Relaxed structures: Pm-3m CoAl(110) on R-3m Sb(0001)

14 cells of CoAl(110) on 10 of Sb(0001), with [2-2-1] along [1-210]; the film is strained by +2.7% and +0.6% in the plane and −0.3% along its normal. The learned potential PET-MAD placed the film on the substrate, for up to three pairs of terminations. DFT then relaxed up to 6 Å on each side of the interface, with the rest of the substrate held and the rest of the film rigid, and the same atoms of each slab alone.

The interface (84 Al, 84 Co and 80 Sb atoms), relaxed in r2SCAN+rVV10:
248
Lattice="-8.6593 0 0 -2.1648 -18.7479 0 0 0 38.4" pbc="T T F"
Sb -6.494 -18.743 6.611
Sb -2.164 -18.743 6.611
Sb -8.658 -14.993 6.611
Sb -4.329 -14.993 6.611
Sb -6.494 -11.244 6.611
Sb -2.164 -11.244 6.611
Sb -8.659 -7.494 6.611
Sb -4.329 -7.494 6.611
Sb -6.494 -3.744 6.611
Sb -2.164 -3.744 6.611
Sb -8.656 -17.493 8.112
Sb -4.327 -17.493 8.112
Sb -6.492 -13.744 8.112
Sb -2.162 -13.744 8.112
Sb -8.656 -9.994 8.112
Sb -4.327 -9.994 8.112
Sb -6.492 -6.245 8.112
Sb -2.162 -6.245 8.112
Sb -8.656 -2.495 8.112
Sb -4.327 -2.495 8.112
Sb -6.49 -16.245 10.432
Sb -2.16 -16.245 10.432
Sb -8.654 -12.495 10.432
Sb -4.325 -12.495 10.432
Sb -6.49 -8.745 10.432
Sb -2.16 -8.745 10.432
Sb -8.654 -4.996 10.432
Sb -4.325 -4.996 10.432
Sb -6.49 -1.246 10.432
Sb -2.16 -1.246 10.432
Sb -8.659 -14.998 11.921
Sb -4.33 -14.998 11.921
Sb -6.494 -11.249 11.921
Sb -2.165 -11.249 11.921
Sb -8.659 -7.499 11.921
Sb -4.33 -7.499 11.921
Sb -6.494 -3.75 11.921
Sb -2.165 -3.75 11.921
Sb -4.33 0 11.921
Sb 0 0 11.921
Sb -8.659 -17.498 14.184
Sb -4.33 -17.498 14.184
Sb -6.494 -13.748 14.184
Sb -2.165 -13.748 14.184
Sb -8.659 -9.999 14.184
Sb -4.33 -9.999 14.184
Sb -6.494 -6.249 14.184
Sb -2.165 -6.249 14.184
Sb -8.659 -2.5 14.184
Sb -4.33 -2.5 14.184
Sb -6.517 -16.267 15.732
Sb -4.327 -12.488 15.698
Sb -2.138 -8.733 15.703
Sb -8.662 -5.001 15.709
Sb -4.333 -5.016 15.719
Sb -6.484 -1.252 15.701
Sb -2.179 -1.251 15.651
Sb -2.201 -16.26 15.762
Sb -8.686 -12.501 15.805
Sb -6.492 -8.793 15.778
Sb -9.056 -14.797 18.027
Sb -4.744 -14.714 17.996
Sb -6.388 -11.104 18.012
Sb -2.103 -11.048 17.975
Sb -3.904 -7.356 18.042
Sb -8.11 -7.346 17.955
Sb -3.267 -18.438 18.118
Sb -7.538 -18.395 18.174
Sb -5.022 -3.396 18.185
Sb -0.577 -3.726 19.189
Sb -8.492 -9.794 19.443
Sb -2.541 -13.486 19.472
Sb -5.868 -5.813 19.463
Sb -2.676 -1.857 19.466
Sb -5.429 -17.027 19.586
Sb -1.585 -6.32 19.643
Sb -9.851 -17.201 19.725
Sb -6.99 -13.578 19.736
Sb -4.231 -9.802 19.714
Sb -6.931 -1.753 19.756
Al -7.027 -7.677 21.841
Al -7.91 -4.948 21.835
Co -1.667 -4.343 21.769
Al -4.094 -3.64 21.808
Al -3.269 -18.377 21.869
Co -5.617 -17.638 21.935
Al -7.968 -16.983 21.9
Al -4.106 -15.655 21.884
Co -6.55 -14.96 21.882
Al -8.985 -14.369 21.899
Co -2.681 -13.657 21.889
Al -5.044 -12.974 21.882
Co -7.496 -12.386 21.908
Al -9.896 -11.674 21.862
Co -3.655 -10.955 21.904
Al -6.113 -10.366 21.895
Co -8.465 -9.682 21.869
Al -2.173 -8.979 21.877
Co -4.611 -8.403 21.892
Co -9.421 -6.976 21.898
Al -3.237 -6.348 21.902
Co -5.571 -5.673 21.878
Co -6.429 -2.881 21.941
Al -8.87 -2.292 21.872
Co -2.584 -1.637 21.901
Al -4.91 -0.912 21.86
Co -7.349 -0.263 21.857
Co -10.409 -16.375 21.953
Al -3.169 -12.323 23.847
Al -7.991 -11.008 23.846
Al -8.927 -8.321 23.838
Al -5.083 -7.003 23.833
Co -7.469 -6.313 23.848
Al -1.201 -5.632 23.809
Co -3.597 -4.975 23.842
Al -5.985 -4.298 23.83
Al -2.112 -2.987 23.809
Co -7.562 -18.345 23.867
Al -9.966 -17.7 23.858
Co -3.696 -17.019 23.881
Al -6.087 -16.325 23.857
Co -8.494 -15.681 23.891
Al -2.235 -15.007 23.865
Co -4.622 -14.327 23.87
Al -7.033 -13.676 23.854
Co -9.439 -13.007 23.879
Co -5.583 -11.67 23.88
Co -1.721 -10.326 23.865
Al -4.131 -9.661 23.854
Co -6.544 -9.003 23.867
Co -2.677 -7.656 23.871
Co -8.374 -3.628 23.853
Co -4.492 -2.292 23.864
Al -6.887 -1.602 23.852
Co -0.63 -0.961 23.867
Al -3.014 -0.283 23.852
Al -3.255 -18.363 25.839
Co -5.649 -17.69 25.836
Al -8.042 -17.022 25.845
Co -10.441 -16.354 25.843
Al -4.176 -15.681 25.842
Co -6.572 -15.008 25.836
Al -8.976 -14.342 25.846
Co -2.714 -13.67 25.84
Al -5.11 -13.002 25.844
Co -7.513 -12.335 25.835
Al -9.91 -11.663 25.841
Co -3.649 -10.994 25.833
Al -6.053 -10.326 25.842
Co -8.45 -9.656 25.832
Al -2.186 -8.987 25.839
Co -4.591 -8.317 25.829
Al -6.988 -7.647 25.832
Co -9.381 -6.974 25.823
Al -3.118 -6.309 25.831
Co -5.513 -5.639 25.822
Al -7.909 -4.972 25.828
Co -1.646 -4.303 25.816
Al -4.039 -3.63 25.829
Co -6.435 -2.964 25.831
Al -8.83 -2.296 25.834
Co -2.559 -1.629 25.829
Al -4.953 -0.955 25.835
Co -7.351 -0.284 25.834
Co -7.59 -18.361 27.812
Al -9.988 -17.691 27.819
Co -3.724 -17.022 27.812
Al -6.122 -16.352 27.819
Co -8.518 -15.682 27.812
Al -2.256 -15.013 27.819
Co -4.652 -14.343 27.812
Al -7.05 -13.674 27.819
Co -9.445 -13.004 27.812
Al -3.184 -12.335 27.819
Co -5.58 -11.665 27.812
Al -7.978 -10.995 27.819
Co -1.714 -10.326 27.812
Al -4.112 -9.656 27.819
Co -6.507 -8.987 27.812
Al -8.906 -8.317 27.819
Co -2.642 -7.648 27.812
Al -5.04 -6.978 27.819
Co -7.435 -6.309 27.812
Al -1.174 -5.639 27.819
Co -3.569 -4.969 27.812
Al -5.968 -4.3 27.819
Co -8.363 -3.63 27.812
Al -2.102 -2.961 27.819
Co -4.497 -2.291 27.812
Al -6.895 -1.621 27.819
Co -0.631 -0.952 27.812
Al -3.03 -0.282 27.819
Al -3.262 -18.361 29.802
Co -5.658 -17.692 29.761
Al -8.056 -17.022 29.802
Co -10.451 -16.353 29.761
Al -4.19 -15.683 29.802
Co -6.585 -15.014 29.761
Al -8.984 -14.344 29.802
Co -2.72 -13.675 29.761
Al -5.118 -13.005 29.802
Co -7.513 -12.336 29.761
Al -9.911 -11.665 29.802
Co -3.647 -10.996 29.761
Al -6.046 -10.326 29.802
Co -8.441 -9.657 29.761
Al -2.18 -8.987 29.802
Co -4.575 -8.318 29.761
Al -6.973 -7.648 29.802
Co -9.369 -6.979 29.761
Al -3.108 -6.309 29.802
Co -5.503 -5.64 29.761
Al -7.901 -4.97 29.802
Co -1.637 -4.301 29.761
Al -4.035 -3.631 29.802
Co -6.431 -2.962 29.761
Al -8.829 -2.291 29.802
Co -2.565 -1.622 29.761
Al -4.963 -0.952 29.802
Co -7.359 -0.283 29.761
Co -7.588 -18.361 31.685
Co -3.722 -17.022 31.685
Co -8.516 -15.683 31.685
Co -4.65 -14.344 31.685
Co -9.444 -13.005 31.685
Co -5.578 -11.665 31.685
Co -1.712 -10.326 31.685
Co -6.506 -8.987 31.685
Co -2.64 -7.648 31.685
Co -7.433 -6.309 31.685
Co -3.568 -4.97 31.685
Co -8.361 -3.631 31.685
Co -4.495 -2.291 31.685
Co -0.63 -0.952 31.685
Al -9.987 -17.691 31.827
Al -6.121 -16.352 31.827
Al -2.255 -15.013 31.827
Al -7.049 -13.674 31.827
Al -3.183 -12.335 31.827
Al -7.977 -10.995 31.827
Al -4.111 -9.656 31.827
Al -8.905 -8.317 31.827
Al -5.039 -6.978 31.827
Al -1.173 -5.639 31.827
Al -5.966 -4.3 31.827
Al -2.101 -2.961 31.827
Al -6.894 -1.621 31.827
Al -3.029 -0.282 31.827

The strained slab of Pm-3m CoAl(110) alone (84 Al and 84 Co atoms), relaxed in r2SCAN+rVV10:
168
Lattice="-8.6593 0 0 -2.1648 -18.7479 0 0 0 23.04" pbc="T T F"
Al -3.263 -18.361 6.491
Al -8.057 -17.022 6.491
Al -4.191 -15.683 6.491
Al -8.985 -14.344 6.491
Al -5.119 -13.004 6.491
Al -9.912 -11.665 6.491
Al -6.047 -10.326 6.491
Al -2.181 -8.987 6.491
Al -6.974 -7.648 6.491
Al -3.109 -6.309 6.491
Al -7.902 -4.97 6.491
Al -4.036 -3.63 6.491
Al -8.83 -2.291 6.491
Al -4.964 -0.952 6.491
Co -5.66 -17.692 6.649
Co -10.453 -16.352 6.649
Co -6.588 -15.013 6.649
Co -2.722 -13.674 6.649
Co -7.515 -12.335 6.649
Co -3.65 -10.995 6.649
Co -8.443 -9.656 6.649
Co -4.577 -8.318 6.649
Co -9.371 -6.978 6.649
Co -5.505 -5.639 6.649
Co -1.639 -4.3 6.649
Co -6.433 -2.961 6.649
Co -2.567 -1.622 6.649
Co -7.361 -0.282 6.649
Al -9.99 -17.692 8.539
Al -6.124 -16.352 8.538
Al -2.259 -15.013 8.539
Al -7.052 -13.674 8.539
Al -3.186 -12.335 8.538
Al -7.98 -10.996 8.538
Al -4.114 -9.657 8.539
Al -8.908 -8.318 8.539
Al -5.042 -6.979 8.538
Al -1.176 -5.639 8.539
Al -5.97 -4.3 8.539
Al -2.104 -2.961 8.538
Al -6.898 -1.622 8.538
Al -3.032 -0.283 8.539
Co -7.593 -18.361 8.569
Co -3.728 -17.022 8.569
Co -8.521 -15.683 8.569
Co -4.655 -14.344 8.569
Co -9.449 -13.005 8.569
Co -5.583 -11.666 8.569
Co -1.717 -10.326 8.569
Co -6.511 -8.987 8.569
Co -2.645 -7.648 8.569
Co -7.439 -6.309 8.569
Co -3.573 -4.97 8.569
Co -8.366 -3.631 8.569
Co -4.501 -2.292 8.569
Co -0.635 -0.953 8.569
Al -3.264 -18.361 10.524
Co -5.661 -17.692 10.533
Al -8.057 -17.022 10.524
Co -10.454 -16.353 10.533
Al -4.192 -15.683 10.524
Co -6.588 -15.013 10.533
Al -8.985 -14.344 10.524
Co -2.723 -13.674 10.533
Al -5.119 -13.005 10.524
Co -7.516 -12.335 10.533
Al -9.913 -11.666 10.524
Co -3.65 -10.996 10.533
Al -6.047 -10.326 10.524
Co -8.444 -9.657 10.533
Al -2.181 -8.987 10.524
Co -4.578 -8.318 10.533
Al -6.975 -7.648 10.524
Co -9.372 -6.979 10.533
Al -3.109 -6.309 10.524
Co -5.506 -5.639 10.533
Al -7.903 -4.97 10.524
Co -1.64 -4.3 10.533
Al -4.037 -3.631 10.524
Co -6.434 -2.961 10.533
Al -8.831 -2.292 10.524
Co -2.568 -1.622 10.533
Al -4.965 -0.953 10.524
Co -7.361 -0.283 10.533
Co -7.593 -18.361 12.506
Al -9.991 -17.692 12.513
Co -3.727 -17.022 12.506
Al -6.125 -16.353 12.513
Co -8.521 -15.683 12.506
Al -2.26 -15.014 12.513
Co -4.655 -14.344 12.506
Al -7.053 -13.674 12.513
Co -9.449 -13.005 12.506
Al -3.187 -12.335 12.513
Co -5.583 -11.666 12.506
Al -7.981 -10.996 12.513
Co -1.717 -10.326 12.506
Al -4.115 -9.657 12.513
Co -6.511 -8.987 12.506
Al -8.909 -8.318 12.513
Co -2.645 -7.648 12.506
Al -5.043 -6.979 12.513
Co -7.438 -6.309 12.506
Al -1.177 -5.639 12.513
Co -3.573 -4.97 12.506
Al -5.971 -4.3 12.513
Co -8.366 -3.631 12.506
Al -2.105 -2.961 12.513
Co -4.5 -2.292 12.506
Al -6.899 -1.622 12.513
Co -0.635 -0.953 12.506
Al -3.033 -0.283 12.513
Al -3.265 -18.362 14.496
Co -5.661 -17.693 14.455
Al -8.059 -17.023 14.496
Co -10.454 -16.354 14.455
Al -4.193 -15.683 14.496
Co -6.589 -15.014 14.455
Al -8.987 -14.344 14.496
Co -2.723 -13.675 14.455
Al -5.121 -13.005 14.496
Co -7.516 -12.336 14.455
Al -9.915 -11.666 14.496
Co -3.651 -10.997 14.455
Al -6.049 -10.327 14.496
Co -8.444 -9.658 14.455
Al -2.183 -8.988 14.496
Co -4.578 -8.319 14.455
Al -6.977 -7.649 14.496
Co -9.372 -6.98 14.455
Al -3.111 -6.309 14.496
Co -5.506 -5.64 14.455
Al -7.904 -4.97 14.496
Co -1.64 -4.301 14.455
Al -4.039 -3.631 14.496
Co -6.434 -2.962 14.455
Al -8.832 -2.292 14.496
Co -2.568 -1.623 14.455
Al -4.966 -0.953 14.496
Co -7.362 -0.284 14.455
Co -7.591 -18.362 16.379
Co -3.726 -17.023 16.379
Co -8.519 -15.683 16.379
Co -4.653 -14.344 16.379
Co -9.447 -13.005 16.379
Co -5.581 -11.666 16.379
Co -1.715 -10.327 16.379
Co -6.509 -8.988 16.379
Co -2.643 -7.649 16.379
Co -7.437 -6.309 16.379
Co -3.571 -4.97 16.379
Co -8.364 -3.631 16.379
Co -4.499 -2.292 16.379
Co -0.633 -0.953 16.379
Al -9.99 -17.692 16.52
Al -6.124 -16.353 16.52
Al -2.259 -15.013 16.52
Al -7.052 -13.674 16.52
Al -3.186 -12.335 16.52
Al -7.98 -10.996 16.52
Al -4.114 -9.657 16.52
Al -8.908 -8.318 16.52
Al -5.042 -6.979 16.52
Al -1.176 -5.639 16.52
Al -5.97 -4.3 16.52
Al -2.104 -2.961 16.52
Al -6.897 -1.622 16.52
Al -3.032 -0.283 16.52
